Relaxed crystal structures

LiOsO2F2 (I41md), relaxed in r2SCAN:
{"group": "I4_1md", "cell": {"a": 6.436, "c": 6.084}, "sites": [["Os", "4a", 0, 0, 0], ["Li", "4a", 0, 0, 0.502], ["O", "8b", 0, 0.2939, 0.0321], ["F", "8b", 0, 0.3002, 0.4994]]}

LiOsO2F2 (P-421m), relaxed in r2SCAN:
{"group": "P-42_1m", "cell": {"a": 4.613, "c": 6.057}, "sites": [["Os", "2c", 0, 0.5, 0.1047], ["Li", "2c", 0, 0.5, 0.6119], ["O", "4e", 0.2939, 0.7939, 0.1106], ["F", "4e", 0.3055, 0.8055, 0.6427]]}

LiOsO2F2 (I41md), relaxed in r2SCANh:
{"group": "I4_1md", "cell": {"a": 6.428, "c": 6.058}, "sites": [["Os", "4a", 0, 0, 0], ["Li", "4a", 0, 0, 0.5043], ["O", "8b", 0, 0.2953, 0.0307], ["F", "8b", 0, 0.301, 0.4986]]}

LiOsO2(OH)2 (Fdd2), relaxed in r2SCAN:
{"group": "Fdd2", "cell": {"a": 9.812, "b": 8.828, "c": 6.061}, "sites": [["Os", "8a", 0, 0, 0], ["Li", "8a", 0, 0, 0.4907], ["O", "16b", 0.1607, 0.1266, 0.0258], ["O", "16b", 0.1706, 0.1245, 0.4883], ["H", "16b", 0.2254, 0.0324, 0.4976]]}

LiOsO2F2 (P2/c), relaxed in r2SCAN:
{"group": "P2/c", "cell": {"a": 4.533, "b": 5.588, "c": 5.204, "beta": 91.23}, "sites": [["Os", "2e", 0, 0.1317, 0.25], ["Li", "2f", 0.5, 0.6429, 0.25], ["O", "4g", 0.2185, 0.1055, 0.9362], ["F", "4g", 0.2578, 0.3822, 0.4033]]}

LiOsO2F2 (Pnc2), relaxed in r2SCAN:
{"group": "Pnc2", "cell": {"a": 5.143, "b": 4.53, "c": 5.465}, "sites": [["Os", "2a", 0, 0, 0.17], ["Li", "2b", 0.5, 0, 0.8677], ["O", "4c", 0.1388, 0.2553, 0.4137], ["F", "4c", 0.6731, 0.2179, 0.1552]]}

LiOsO2F2 (P21212), relaxed in r2SCAN:
{"group": "P2_12_12", "cell": {"a": 4.847, "b": 4.541, "c": 5.758}, "sites": [["Os", "2a", 0, 0, 0.905], ["Li", "2b", 0, 0.5, 0.4378], ["O", "4c", 0.1819, 0.2506, 0.1127], ["F", "4c", 0.1736, 0.221, 0.6424]]}
